Relaxed structures from a DFT study of these cases:
- a 2-atom Cu cluster on bare bixbyite In2O3(111)
- a single Cu adatom on bare bixbyite In2O3(111)
- a 3-atom Cu cluster on bare bixbyite In2O3(111)
- a 4-atom Cu cluster on bare bixbyite In2O3(111)
- a 5-atom Cu cluster on bare bixbyite In2O3(111)
- a 6-atom Cu cluster on bare bixbyite In2O3(111)

They can include metastable forms and reference structures, such as a clean host or a free molecule. Learned potentials proposed many of the starting structures, and made any amorphous part.

A slab (Cu3In48O72), relaxed in PBEsol with the first 40 atoms held:
123
Lattice="14.3236 0 0 -7.1618 12.4046 0 0 0 26.4" pbc="T T F"
O -0.072 6.263 2
O 1.769 9.211 2
O -1.705 9.331 2
O 3.417 6.01 2.369
O -3.668 6.436 2.369
O 0.243 12.359 2.369
O 10.505 0.03 2.508
O 8.788 2.981 2.468
O 1.933 3.287 2.508
O 5.347 3.3 2.468
O 7.343 6.12 2.468
O 9.04 9.083 2.508
In -0.002 8.268 2.784
In 6.966 1.944 2.857
In 9.152 5.06 2.857
In 5.36 5.396 2.857
In -1.804 5.543 2.966
In 3.259 8.071 2.966
In -1.462 11.191 2.966
In 10.611 2.016 3.105
In 3.6 2.203 3.105
In 1.517 5.307 3.093
In 7.267 8.181 3.105
In -3.327 8.433 3.093
In 1.802 11.065 3.093
In 0.326 2.225 3.333
In -5.4 11.005 3.333
In 5.067 11.574 3.333
O 1.904 0.682 3.372
O 12.776 1.308 3.372
O 6.798 10.41 3.372
O 5.116 0.781 3.595
O 11.084 4.04 3.595
O 5.277 7.579 3.595
O -0.347 4.232 3.854
O 3.665 9.989 3.854
O -3.326 10.585 3.854
O 1.596 7.308 4.069
O -1.633 7.364 4.069
O 0.03 10.133 4.069
O 7.217 2.199 4.971
O 5.448 5.054 4.974
O 8.81 5.153 4.973
O 10.518 1.816 5.245
O 3.473 2.382 5.246
O 7.484 8.209 5.252
O 1.927 4.869 5.392
O -3.912 8.296 5.393
O 1.978 11.64 5.395
O 0.306 1.984 5.487
O -5.595 11.138 5.489
O 5.285 11.672 5.483
In 2.052 0.827 5.818
In 5.356 1.297 5.754
In 12.575 1.359 5.826
In 10.528 3.988 5.762
In 5.6 7.12 5.759
In 6.856 10.22 5.839
In -0.005 4.136 5.988
In 7.158 4.137 5.987
In -3.576 10.331 5.982
In 3.576 10.335 5.985
In 1.741 6.914 6.125
In -2.049 7.432 6.125
In 0.298 10.457 6.126
In 8.707 1.15 6.202
In 3.792 4.283 6.214
In 8.97 6.969 6.206
O -0.308 6.281 6.518
O 1.88 9.002 6.521
O -1.576 9.526 6.524
O -1.934 3.385 6.614
O 5.195 9.036 6.616
O -3.246 12.376 6.591
O 6.821 0.063 6.742
O 10.853 5.877 6.745
O 3.8 6.462 6.749
O 5.51 3.114 7.014
O 8.866 3.221 7.012
O 7.097 6.074 7.014
O 1.653 0.877 7.906
O 12.697 0.931 7.907
O 7.115 10.571 7.951
O 0.333 4.023 8.129
O -3.861 10.127 8.134
O 3.531 10.682 8.14
O 9.02 0.707 8.37
O 3.24 4.217 8.388
O 9.195 7.473 8.378
O 1.548 6.958 8.636
O -1.92 7.576 8.637
O 0.358 10.272 8.631
In -0.328 6.046 8.657
In 2.076 9.095 8.661
In -1.759 9.652 8.661
In 5.34 9.546 8.845
In -3.761 12.276 8.822
In 7.042 0.087 8.877
In -1.538 2.972 8.88
In 10.725 6.054 8.881
In 3.696 6.25 8.883
In 11 0.22 8.98
In 1.803 2.729 9.013
In 8.627 9.445 8.984
In -0.004 0.04 9.082
In 8.942 2.888 9.121
In 5.173 3.216 9.123
In 7.347 6.31 9.121
O 6.969 2.142 9.545
O -1.927 4.978 9.509
O 8.976 4.975 9.549
O 5.52 5.297 9.545
O 3.799 8.241 9.514
O -1.879 11.57 9.514
O 3.657 1.833 9.64
O 10.895 2.251 9.634
O 6.922 8.327 9.633
O 0.061 1.978 9.971
O -5.395 11.338 10.024
O 5.319 11.455 10.04
Cu -6.016 11.445 11.747
Cu 6 11.489 11.743
Cu 7.156 11.518 13.709

A slab (Cu3In48O72), relaxed in rev-vdW-DF2 with the first 40 atoms held:
123
Lattice="14.3236 0 0 -7.1618 12.4046 0 0 0 26.4" pbc="T T F"
O -0.072 6.263 2
O 1.769 9.211 2
O -1.705 9.331 2
O 3.417 6.01 2.369
O -3.668 6.436 2.369
O 0.243 12.359 2.369
O 10.505 0.03 2.508
O 8.788 2.981 2.468
O 1.933 3.287 2.508
O 5.347 3.3 2.468
O 7.343 6.12 2.468
O 9.04 9.083 2.508
In -0.002 8.268 2.784
In 6.966 1.944 2.857
In 9.152 5.06 2.857
In 5.36 5.396 2.857
In -1.804 5.543 2.966
In 3.259 8.071 2.966
In -1.462 11.191 2.966
In 10.611 2.016 3.105
In 3.6 2.203 3.105
In 1.517 5.307 3.093
In 7.267 8.181 3.105
In -3.327 8.433 3.093
In 1.802 11.065 3.093
In 0.326 2.225 3.333
In -5.4 11.005 3.333
In 5.067 11.574 3.333
O 1.904 0.682 3.372
O 12.776 1.308 3.372
O 6.798 10.41 3.372
O 5.116 0.781 3.595
O 11.084 4.04 3.595
O 5.277 7.579 3.595
O -0.347 4.232 3.854
O 3.665 9.989 3.854
O -3.326 10.585 3.854
O 1.596 7.308 4.069
O -1.633 7.364 4.069
O 0.03 10.133 4.069
O 7.225 2.198 4.992
O 5.443 5.047 4.996
O 8.807 5.16 4.994
O 10.517 1.818 5.264
O 3.475 2.382 5.265
O 7.482 8.207 5.27
O 1.927 4.867 5.415
O -3.913 8.297 5.414
O 1.979 11.641 5.417
O 0.298 1.982 5.51
O -5.594 11.146 5.512
O 5.289 11.668 5.508
In 5.362 1.29 5.783
In 10.529 3.997 5.791
In 5.592 7.116 5.789
In 2.046 0.837 5.875
In 12.569 1.35 5.884
In 6.866 10.22 5.893
In -0.009 4.137 6.021
In 7.157 4.137 6.035
In -3.573 10.334 6.013
In 3.578 10.331 6.017
In 1.745 6.922 6.14
In -2.043 7.425 6.14
In 0.289 10.456 6.142
In 8.715 1.151 6.25
In 3.789 4.274 6.263
In 8.965 6.976 6.253
O -0.301 6.288 6.576
O 1.87 9.003 6.579
O -1.572 9.517 6.581
O -3.243 12.38 6.642
O -1.94 3.388 6.662
O 5.195 9.029 6.664
O 6.822 0.056 6.802
O 10.858 5.882 6.805
O 3.794 6.463 6.809
O 5.515 3.102 7.08
O 8.873 3.23 7.078
O 7.085 6.075 7.079
O 1.65 0.892 7.973
O 12.689 0.927 7.976
O 7.126 10.565 8.014
O 0.326 4.014 8.18
O -3.864 10.136 8.184
O 3.541 10.68 8.191
O 9.03 0.708 8.421
O 3.237 4.208 8.441
O 9.189 7.479 8.428
In -0.321 6.045 8.743
O 1.551 6.96 8.737
O -1.92 7.572 8.737
In 2.074 9.102 8.747
In -1.764 9.646 8.747
O 0.355 10.273 8.73
In 5.348 9.542 8.923
In -3.763 12.282 8.903
In 7.054 0.076 8.961
In -1.544 2.97 8.964
In 10.728 6.069 8.964
In 3.683 6.246 8.967
In 10.996 0.205 9.082
In 1.797 2.743 9.114
In 8.642 9.446 9.08
In -0.004 0.037 9.165
In 8.949 2.894 9.206
In 5.177 3.207 9.209
In 7.338 6.312 9.207
O 6.978 2.135 9.64
O -1.927 4.972 9.605
O 8.978 4.985 9.647
O 5.511 5.294 9.647
O 3.806 8.245 9.61
O -1.886 11.573 9.608
O 3.651 1.835 9.757
O 10.896 2.241 9.753
O 6.929 8.332 9.753
O 0.054 1.978 10.08
O -5.402 11.346 10.127
O 5.337 11.446 10.143
Cu -5.987 11.456 11.891
Cu 5.985 11.482 11.889
Cu 7.165 11.538 13.88

A slab (Cu4In48O72), relaxed in r2SCAN+rVV10 with the first 40 atoms held:
124
Lattice="14.3236 0 0 -7.1618 12.4046 0 0 0 26.4" pbc="T T F"
O -0.072 6.263 2
O 1.769 9.211 2
O -1.705 9.331 2
O 3.417 6.01 2.369
O -3.668 6.436 2.369
O 0.243 12.359 2.369
O 10.505 0.03 2.508
O 8.788 2.981 2.468
O 1.933 3.287 2.508
O 5.347 3.3 2.468
O 7.343 6.12 2.468
O 9.04 9.083 2.508
In -0.002 8.268 2.784
In 6.966 1.944 2.857
In 9.152 5.06 2.857
In 5.36 5.396 2.857
In -1.804 5.543 2.966
In 3.259 8.071 2.966
In -1.462 11.191 2.966
In 10.611 2.016 3.105
In 3.6 2.203 3.105
In 1.517 5.307 3.093
In 7.267 8.181 3.105
In -3.327 8.433 3.093
In 1.802 11.065 3.093
In 0.326 2.225 3.333
In -5.4 11.005 3.333
In 5.067 11.574 3.333
O 1.904 0.682 3.372
O 12.776 1.308 3.372
O 6.798 10.41 3.372
O 5.116 0.781 3.595
O 11.084 4.04 3.595
O 5.277 7.579 3.595
O -0.347 4.232 3.854
O 3.665 9.989 3.854
O -3.326 10.585 3.854
O 1.596 7.308 4.069
O -1.633 7.364 4.069
O 0.03 10.133 4.069
O 7.244 2.188 4.941
O 8.811 5.159 4.949
O 5.46 5.064 4.955
O 10.52 1.812 5.227
O 3.479 2.373 5.234
O 7.479 8.209 5.239
O 1.931 4.867 5.346
O -3.918 8.302 5.377
O 1.979 11.644 5.361
O 0.314 1.985 5.481
O -5.595 11.165 5.483
O 5.292 11.676 5.468
In 5.362 1.288 5.742
In 10.521 3.993 5.742
In 12.575 1.362 5.792
In 5.565 7.12 5.802
In 6.858 10.215 5.83
In 2.046 0.85 5.86
In 7.178 4.137 5.948
In 0.002 4.148 5.962
In -3.59 10.332 5.973
In 3.579 10.337 5.971
In 1.764 6.901 6.139
In -2.047 7.434 6.117
In 0.31 10.446 6.118
In 8.718 1.138 6.182
In 3.812 4.296 6.156
In 8.961 6.981 6.181
O -0.321 6.266 6.485
O 1.888 9.001 6.463
O -1.589 9.537 6.487
O -1.944 3.403 6.554
O 5.198 9.047 6.6
O -3.262 12.381 6.596
O 6.817 0.054 6.707
O 10.84 5.883 6.706
O 3.795 6.432 6.813
O 5.589 3.09 6.941
O 8.879 3.217 6.977
O 7.112 6.07 6.976
O 12.71 0.969 7.846
O 7.175 10.556 7.895
O 1.661 0.958 7.983
O 0.297 4.005 8.083
O -3.87 10.116 8.129
O 3.497 10.681 8.09
O 3.304 4.072 8.195
O 9.049 0.674 8.321
O 9.194 7.494 8.338
O 1.49 6.978 8.521
In -0.34 6.032 8.634
O -1.932 7.58 8.575
In 2.103 9.08 8.604
In -1.745 9.643 8.621
O 0.37 10.258 8.55
In 7.065 0.072 8.836
In -1.615 2.997 8.775
In 10.7 6.073 8.833
In -3.772 12.228 8.795
In 5.33 9.568 8.866
In 11.047 0.184 8.968
In 1.807 2.834 9.006
In 5.278 3.253 9.021
In 8.617 9.452 8.994
In 14.266 0.004 9.068
In 8.96 2.876 9.077
In 3.536 6.109 9.09
In 7.334 6.323 9.081
O -1.965 4.985 9.435
O 3.797 8.209 9.432
O 7.023 2.124 9.491
O 8.97 4.974 9.467
O 5.554 5.278 9.478
O -1.861 11.547 9.454
O 3.932 1.743 9.572
O 10.883 2.242 9.572
O 6.924 8.324 9.602
O 5.396 11.456 9.921
O -0.135 1.995 9.976
O -5.463 11.357 10.04
Cu 2.443 4.421 11.089
Cu 3.205 2.128 11.308
Cu 1.879 0.186 11.446
Cu 0.941 2.385 11.501

A slab (Cu4In48O72), relaxed in r2SCAN+rVV10 with the first 40 atoms held:
124
Lattice="14.3236 0 0 -7.1618 12.4046 0 0 0 26.4" pbc="T T F"
O -0.072 6.263 2
O 1.769 9.211 2
O -1.705 9.331 2
O 3.417 6.01 2.369
O -3.668 6.436 2.369
O 0.243 12.359 2.369
O 10.505 0.03 2.508
O 8.788 2.981 2.468
O 1.933 3.287 2.508
O 5.347 3.3 2.468
O 7.343 6.12 2.468
O 9.04 9.083 2.508
In -0.002 8.268 2.784
In 6.966 1.944 2.857
In 9.152 5.06 2.857
In 5.36 5.396 2.857
In -1.804 5.543 2.966
In 3.259 8.071 2.966
In -1.462 11.191 2.966
In 10.611 2.016 3.105
In 3.6 2.203 3.105
In 1.517 5.307 3.093
In 7.267 8.181 3.105
In -3.327 8.433 3.093
In 1.802 11.065 3.093
In 0.326 2.225 3.333
In -5.4 11.005 3.333
In 5.067 11.574 3.333
O 1.904 0.682 3.372
O 12.776 1.308 3.372
O 6.798 10.41 3.372
O 5.116 0.781 3.595
O 11.084 4.04 3.595
O 5.277 7.579 3.595
O -0.347 4.232 3.854
O 3.665 9.989 3.854
O -3.326 10.585 3.854
O 1.596 7.308 4.069
O -1.633 7.364 4.069
O 0.03 10.133 4.069
O 7.226 2.194 4.964
O 5.452 5.047 4.964
O 8.8 5.153 4.959
O 10.517 1.815 5.239
O 3.475 2.376 5.246
O 7.487 8.201 5.24
O 1.927 4.865 5.388
O -3.915 8.291 5.376
O 1.974 11.641 5.377
O 0.311 1.991 5.492
O -5.593 11.148 5.481
O 5.286 11.68 5.482
In 5.362 1.288 5.744
In 10.515 3.992 5.743
In 2.044 0.83 5.802
In 12.574 1.368 5.791
In 5.595 7.125 5.758
In 6.848 10.21 5.798
In 7.161 4.131 5.97
In -0.012 4.153 5.965
In -3.582 10.321 5.962
In 3.572 10.334 5.977
In 1.742 6.917 6.121
In -2.049 7.434 6.119
In 0.298 10.456 6.115
In 8.716 1.142 6.195
In 3.802 4.284 6.18
In 8.967 6.962 6.177
O -0.309 6.278 6.515
O 1.867 9.002 6.513
O -1.585 9.537 6.511
O -1.945 3.408 6.575
O 5.19 9.037 6.603
O -3.263 12.381 6.593
O 6.816 0.058 6.734
O 10.852 5.874 6.722
O 3.802 6.454 6.738
O 5.523 3.101 7.002
O 8.866 3.224 7
O 7.088 6.063 6.997
O 1.658 0.911 7.949
O 12.739 1.001 7.877
O 7.176 10.545 7.869
O 0.294 4.003 8.116
O -3.873 10.107 8.118
O 3.503 10.693 8.107
O 9.196 7.466 8.327
O 9.051 0.699 8.351
O 3.278 4.18 8.356
O 1.56 6.943 8.611
O -1.932 7.58 8.603
In 2.081 9.107 8.649
In -1.754 9.653 8.647
O 0.349 10.278 8.628
In -0.33 6.068 8.654
In -1.617 3.017 8.787
In 5.345 9.593 8.85
In -3.783 12.217 8.75
In 7.065 0.077 8.861
In 1.799 2.795 8.93
In 10.714 6.059 8.853
In 3.697 6.262 8.871
In 8.615 9.407 8.936
In 11.051 0.198 8.984
In 7.114 12.383 9.014
In 8.955 2.875 9.1
In 5.252 3.268 9.092
In 7.353 6.315 9.094
O 6.982 2.131 9.542
O -1.934 4.99 9.482
O 8.973 4.968 9.521
O 5.523 5.324 9.542
O 3.811 8.259 9.476
O -1.908 11.593 9.474
O 10.903 2.249 9.614
O 6.917 8.322 9.6
O 3.718 1.838 9.716
O 5.427 11.477 9.934
O 0.016 2.014 10.006
O -5.473 11.292 10.011
Cu 3.135 1.563 11.451
Cu 0.763 1.729 11.655
Cu -5.354 12.009 11.688
Cu 2.062 1.063 13.485

A slab (Cu4In48O72), relaxed in r2SCAN+rVV10 with the first 40 atoms held:
124
Lattice="14.3236 0 0 -7.1618 12.4046 0 0 0 26.4" pbc="T T F"
O -0.072 6.263 2
O 1.769 9.211 2
O -1.705 9.331 2
O 3.417 6.01 2.369
O -3.668 6.436 2.369
O 0.243 12.359 2.369
O 10.505 0.03 2.508
O 8.788 2.981 2.468
O 1.933 3.287 2.508
O 5.347 3.3 2.468
O 7.343 6.12 2.468
O 9.04 9.083 2.508
In -0.002 8.268 2.784
In 6.966 1.944 2.857
In 9.152 5.06 2.857
In 5.36 5.396 2.857
In -1.804 5.543 2.966
In 3.259 8.071 2.966
In -1.462 11.191 2.966
In 10.611 2.016 3.105
In 3.6 2.203 3.105
In 1.517 5.307 3.093
In 7.267 8.181 3.105
In -3.327 8.433 3.093
In 1.802 11.065 3.093
In 0.326 2.225 3.333
In -5.4 11.005 3.333
In 5.067 11.574 3.333
O 1.904 0.682 3.372
O 12.776 1.308 3.372
O 6.798 10.41 3.372
O 5.116 0.781 3.595
O 11.084 4.04 3.595
O 5.277 7.579 3.595
O -0.347 4.232 3.854
O 3.665 9.989 3.854
O -3.326 10.585 3.854
O 1.596 7.308 4.069
O -1.633 7.364 4.069
O 0.03 10.133 4.069
O 7.221 2.197 4.966
O 5.445 5.043 4.966
O 8.797 5.151 4.96
O 10.519 1.814 5.24
O 3.473 2.378 5.245
O 7.483 8.207 5.244
O 1.933 4.867 5.383
O -3.917 8.291 5.37
O 1.982 11.64 5.388
O 0.306 1.984 5.492
O -5.601 11.15 5.49
O 5.284 11.676 5.479
In 5.36 1.29 5.748
In 10.514 3.992 5.745
In 2.051 0.835 5.799
In 12.572 1.361 5.793
In 5.592 7.115 5.755
In 6.846 10.21 5.798
In 7.154 4.131 5.981
In -0.006 4.156 5.963
In -3.572 10.323 5.957
In 3.576 10.335 5.979
In 1.747 6.919 6.119
In -2.05 7.433 6.115
In 0.302 10.454 6.116
In 8.708 1.146 6.19
In 3.799 4.279 6.193
In 8.966 6.961 6.174
O -0.304 6.289 6.507
O 1.887 9.007 6.524
O -1.572 9.529 6.504
O -1.941 3.392 6.581
O 5.188 9.031 6.599
O -3.264 12.383 6.594
O 6.816 0.054 6.73
O 10.856 5.872 6.722
O 3.799 6.449 6.749
O 5.512 3.097 7.02
O 8.867 3.223 7.003
O 7.085 6.066 6.999
O 1.672 0.941 7.932
O 12.712 0.949 7.883
O 7.113 10.562 7.895
O 0.311 4.037 8.092
O -3.857 10.099 8.085
O 3.559 10.693 8.14
O 9.036 0.698 8.34
O 9.185 7.466 8.322
O 3.269 4.176 8.374
In -0.332 6.072 8.646
O 1.555 6.953 8.622
O -1.931 7.581 8.603
In -1.753 9.65 8.64
O 0.359 10.276 8.623
In 2.081 9.103 8.661
In -1.624 3.029 8.776
In 5.345 9.544 8.828
In -3.775 12.221 8.766
In 7.057 0.076 8.862
In 10.713 6.071 8.855
In 3.687 6.25 8.882
In 8.626 9.415 8.919
In 0 0.02 8.964
In 11.013 0.217 8.974
In 1.78 2.812 8.969
In 8.937 2.887 9.106
In 5.221 3.244 9.125
In 7.344 6.308 9.099
O 6.976 2.127 9.536
O -1.938 4.995 9.473
O 8.973 4.978 9.515
O 5.516 5.312 9.534
O 3.807 8.25 9.488
O -1.901 11.582 9.469
O 10.893 2.249 9.605
O 6.921 8.328 9.593
O 3.677 1.823 9.771
O -0.035 2.074 9.93
O -5.424 11.272 9.949
O 5.385 11.478 10.053
Cu 2.743 1.479 11.357
Cu 6.31 11.957 11.591
Cu 0.407 1.553 11.703
Cu -5.667 11.919 11.711

A slab (Cu4In48O72), relaxed in r2SCAN+rVV10 with the first 40 atoms held:
124
Lattice="14.3236 0 0 -7.1618 12.4046 0 0 0 26.4" pbc="T T F"
O -0.072 6.263 2
O 1.769 9.211 2
O -1.705 9.331 2
O 3.417 6.01 2.369
O -3.668 6.436 2.369
O 0.243 12.359 2.369
O 10.505 0.03 2.508
O 8.788 2.981 2.468
O 1.933 3.287 2.508
O 5.347 3.3 2.468
O 7.343 6.12 2.468
O 9.04 9.083 2.508
In -0.002 8.268 2.784
In 6.966 1.944 2.857
In 9.152 5.06 2.857
In 5.36 5.396 2.857
In -1.804 5.543 2.966
In 3.259 8.071 2.966
In -1.462 11.191 2.966
In 10.611 2.016 3.105
In 3.6 2.203 3.105
In 1.517 5.307 3.093
In 7.267 8.181 3.105
In -3.327 8.433 3.093
In 1.802 11.065 3.093
In 0.326 2.225 3.333
In -5.4 11.005 3.333
In 5.067 11.574 3.333
O 1.904 0.682 3.372
O 12.776 1.308 3.372
O 6.798 10.41 3.372
O 5.116 0.781 3.595
O 11.084 4.04 3.595
O 5.277 7.579 3.595
O -0.347 4.232 3.854
O 3.665 9.989 3.854
O -3.326 10.585 3.854
O 1.596 7.308 4.069
O -1.633 7.364 4.069
O 0.03 10.133 4.069
O 7.222 2.2 4.964
O 5.453 5.046 4.964
O 8.803 5.155 4.964
O 10.521 1.815 5.243
O 3.47 2.382 5.243
O 7.487 8.204 5.243
O 1.928 4.868 5.386
O -3.913 8.296 5.385
O 1.977 11.641 5.386
O 0.306 1.985 5.488
O -5.598 11.142 5.488
O 5.285 11.677 5.487
In 5.357 1.293 5.747
In 10.52 3.994 5.747
In 5.6 7.114 5.747
In 2.053 0.828 5.787
In 12.575 1.364 5.787
In 6.849 10.208 5.787
In -0.001 4.144 5.971
In 7.159 4.133 5.982
In -3.575 10.33 5.971
In 3.569 10.332 5.971
In 1.744 6.917 6.117
In -2.046 7.432 6.116
In 0.295 10.457 6.116
In 8.705 1.15 6.183
In 3.803 4.287 6.183
In 8.97 6.964 6.183
O -0.305 6.273 6.519
O 1.876 9.004 6.519
O -1.579 9.528 6.519
O -1.938 3.389 6.592
O 5.191 9.032 6.592
O -3.261 12.385 6.592
O 6.815 0.058 6.73
O 10.861 5.874 6.731
O 3.801 6.469 6.731
O 5.517 3.105 7.004
O 8.871 3.225 7.004
O 7.09 6.071 7.004
O 1.63 0.902 7.895
O 12.722 0.961 7.895
O 7.125 10.538 7.895
O 0.314 3.986 8.124
O -3.869 10.135 8.123
O 3.548 10.684 8.123
O 9.031 0.706 8.337
O 3.255 4.225 8.336
O 9.192 7.469 8.337
O 1.555 6.951 8.623
O -1.922 7.578 8.624
O 0.359 10.277 8.624
In -0.323 6.056 8.655
In 2.073 9.097 8.655
In -1.758 9.653 8.654
In -1.599 3.015 8.792
In 5.345 9.514 8.793
In -3.755 12.277 8.793
In 14.32 -0.001 8.935
In 7.052 0.079 8.863
In 11 0.212 8.94
In 1.842 2.768 8.94
In 10.723 6.069 8.863
In 3.7 6.253 8.863
In 8.635 9.421 8.939
In 8.941 2.886 9.105
In 5.187 3.214 9.105
In 7.348 6.301 9.105
O 6.974 2.133 9.527
O -1.927 4.981 9.489
O 8.983 4.974 9.527
O 5.518 5.294 9.527
O 3.805 8.247 9.489
O -1.888 11.578 9.489
O 3.64 1.836 9.617
O 10.908 2.235 9.616
O 6.929 8.33 9.616
O 0.062 2.029 9.998
O -5.438 11.331 9.997
O 5.368 11.445 9.997
Cu -0.01 1.361 11.704
Cu -5.979 11.726 11.704
Cu 5.981 11.71 11.705
Cu 7.16 12.401 13.601

A slab (Cu4In48O72), relaxed in PBEsol with the first 40 atoms held:
124
Lattice="14.3236 0 0 -7.1618 12.4046 0 0 0 26.4" pbc="T T F"
O -0.072 6.263 2
O 1.769 9.211 2
O -1.705 9.331 2
O 3.417 6.01 2.369
O -3.668 6.436 2.369
O 0.243 12.359 2.369
O 10.505 0.03 2.508
O 8.788 2.981 2.468
O 1.933 3.287 2.508
O 5.347 3.3 2.468
O 7.343 6.12 2.468
O 9.04 9.083 2.508
In -0.002 8.268 2.784
In 6.966 1.944 2.857
In 9.152 5.06 2.857
In 5.36 5.396 2.857
In -1.804 5.543 2.966
In 3.259 8.071 2.966
In -1.462 11.191 2.966
In 10.611 2.016 3.105
In 3.6 2.203 3.105
In 1.517 5.307 3.093
In 7.267 8.181 3.105
In -3.327 8.433 3.093
In 1.802 11.065 3.093
In 0.326 2.225 3.333
In -5.4 11.005 3.333
In 5.067 11.574 3.333
O 1.904 0.682 3.372
O 12.776 1.308 3.372
O 6.798 10.41 3.372
O 5.116 0.781 3.595
O 11.084 4.04 3.595
O 5.277 7.579 3.595
O -0.347 4.232 3.854
O 3.665 9.989 3.854
O -3.326 10.585 3.854
O 1.596 7.308 4.069
O -1.633 7.364 4.069
O 0.03 10.133 4.069
O 7.217 2.195 4.977
O 5.443 5.047 4.977
O 8.8 5.151 4.971
O 10.519 1.817 5.247
O 3.475 2.376 5.251
O 7.48 8.206 5.25
O 1.932 4.869 5.398
O -3.916 8.291 5.384
O 1.981 11.638 5.403
O 0.305 1.985 5.499
O -5.6 11.151 5.497
O 5.285 11.675 5.487
In 2.05 0.836 5.815
In 5.36 1.291 5.758
In 12.571 1.359 5.811
In 10.513 3.991 5.754
In 5.594 7.114 5.763
In 6.848 10.21 5.815
In 7.154 4.131 5.993
In -0.007 4.154 5.976
In -3.574 10.323 5.971
In 3.577 10.335 5.992
In 1.749 6.92 6.128
In -2.051 7.431 6.123
In 0.299 10.456 6.124
In 8.708 1.147 6.212
In 3.8 4.279 6.214
In 8.966 6.961 6.195
O -0.302 6.289 6.526
O 1.885 9.009 6.545
O -1.573 9.527 6.524
O -1.942 3.39 6.599
O 5.189 9.032 6.617
O -3.267 12.384 6.613
O 10.854 5.873 6.745
O 6.817 0.057 6.752
O 3.799 6.447 6.772
O 5.508 3.101 7.04
O 8.866 3.221 7.021
O 7.087 6.067 7.016
O 12.717 0.955 7.917
O 7.111 10.561 7.926
O 1.675 0.937 7.965
O 0.304 4.032 8.118
O -3.861 10.104 8.112
O 3.564 10.691 8.168
O 9.033 0.706 8.375
O 3.277 4.175 8.413
O 9.179 7.459 8.355
O -1.932 7.579 8.637
In -0.332 6.076 8.67
O 1.557 6.954 8.659
In 2.077 9.103 8.687
In -1.751 9.648 8.664
O 0.356 10.279 8.66
In -1.629 3.035 8.806
In -3.771 12.218 8.796
In 7.05 0.078 8.89
In 10.715 6.064 8.884
In 3.69 6.257 8.91
In 5.343 9.535 8.857
In 0 0.018 9.004
In 11.012 0.221 9.008
In 1.782 2.812 8.999
In 8.622 9.409 8.954
In 8.936 2.888 9.132
In 7.345 6.306 9.125
In 5.228 3.253 9.154
O -1.931 5.001 9.525
O 3.798 8.254 9.54
O -1.901 11.575 9.517
O 6.975 2.127 9.582
O 8.976 4.977 9.561
O 5.514 5.319 9.583
O 6.921 8.327 9.642
O 10.893 2.249 9.653
O 3.677 1.829 9.825
O -0.03 2.087 9.983
O -5.421 11.261 10
O 5.372 11.474 10.099
Cu 2.728 1.463 11.378
Cu 6.31 11.958 11.611
Cu 0.399 1.55 11.74
Cu -5.672 11.907 11.747

A slab (Cu4In48O72), relaxed in rev-vdW-DF2 with the first 40 atoms held:
124
Lattice="14.3236 0 0 -7.1618 12.4046 0 0 0 26.4" pbc="T T F"
O -0.072 6.263 2
O 1.769 9.211 2
O -1.705 9.331 2
O 3.417 6.01 2.369
O -3.668 6.436 2.369
O 0.243 12.359 2.369
O 10.505 0.03 2.508
O 8.788 2.981 2.468
O 1.933 3.287 2.508
O 5.347 3.3 2.468
O 7.343 6.12 2.468
O 9.04 9.083 2.508
In -0.002 8.268 2.784
In 6.966 1.944 2.857
In 9.152 5.06 2.857
In 5.36 5.396 2.857
In -1.804 5.543 2.966
In 3.259 8.071 2.966
In -1.462 11.191 2.966
In 10.611 2.016 3.105
In 3.6 2.203 3.105
In 1.517 5.307 3.093
In 7.267 8.181 3.105
In -3.327 8.433 3.093
In 1.802 11.065 3.093
In 0.326 2.225 3.333
In -5.4 11.005 3.333
In 5.067 11.574 3.333
O 1.904 0.682 3.372
O 12.776 1.308 3.372
O 6.798 10.41 3.372
O 5.116 0.781 3.595
O 11.084 4.04 3.595
O 5.277 7.579 3.595
O -0.347 4.232 3.854
O 3.665 9.989 3.854
O -3.326 10.585 3.854
O 1.596 7.308 4.069
O -1.633 7.364 4.069
O 0.03 10.133 4.069
O 7.227 2.194 4.998
O 5.439 5.041 4.998
O 8.798 5.158 4.993
O 10.518 1.819 5.266
O 3.479 2.377 5.269
O 7.479 8.203 5.269
O 1.932 4.867 5.42
O -3.916 8.291 5.405
O 1.982 11.639 5.425
O 0.298 1.984 5.521
O -5.597 11.156 5.519
O 5.289 11.669 5.511
In 5.367 1.285 5.787
In 10.516 4 5.784
In 5.586 7.111 5.794
In 2.045 0.845 5.865
In 12.565 1.35 5.868
In 6.859 10.209 5.871
In 7.154 4.131 6.041
In -0.012 4.155 6.007
In -3.572 10.326 6.002
In 3.578 10.331 6.025
In 1.753 6.928 6.144
In -2.045 7.423 6.14
In 0.29 10.454 6.14
In 8.961 6.968 6.245
In 8.717 1.149 6.261
In 3.796 4.272 6.261
O -0.296 6.296 6.584
O 1.875 9.01 6.603
O -1.571 9.519 6.582
O -1.947 3.391 6.653
O 5.19 9.026 6.668
O -3.263 12.388 6.66
O 6.818 0.05 6.812
O 10.86 5.877 6.806
O 3.794 6.449 6.833
O 5.513 3.09 7.104
O 8.873 3.231 7.086
O 7.075 6.069 7.083
O 1.671 0.948 8.021
O 12.708 0.948 7.984
O 7.124 10.554 7.992
O 0.297 4.021 8.168
O -3.864 10.116 8.164
O 3.572 10.689 8.221
O 9.042 0.708 8.428
O 9.173 7.467 8.41
O 3.276 4.164 8.465
O -1.932 7.575 8.735
In -0.325 6.073 8.757
O 1.56 6.956 8.759
In 2.075 9.109 8.775
In -1.757 9.644 8.751
O 0.352 10.28 8.762
In -1.629 3.025 8.889
In 5.352 9.532 8.938
In -3.772 12.233 8.867
In 7.06 0.07 8.975
In 10.718 6.078 8.97
In 3.679 6.25 8.995
In 0.001 0.017 9.09
In 11.007 0.206 9.107
In 1.775 2.819 9.087
In 8.64 9.416 9.059
In 8.942 2.895 9.219
In 5.226 3.238 9.238
In 7.336 6.308 9.212
O -1.929 4.991 9.619
O 3.806 8.256 9.634
O -1.91 11.583 9.611
O 6.981 2.12 9.686
O 8.977 4.987 9.662
O 5.506 5.311 9.684
O 10.896 2.24 9.772
O 6.931 8.333 9.764
O 3.652 1.831 9.938
O -0.018 2.068 10.093
O -5.423 11.292 10.105
O 5.39 11.47 10.197
Cu 2.752 1.486 11.561
Cu 6.288 11.933 11.77
Cu 0.382 1.564 11.906
Cu -5.658 11.891 11.909
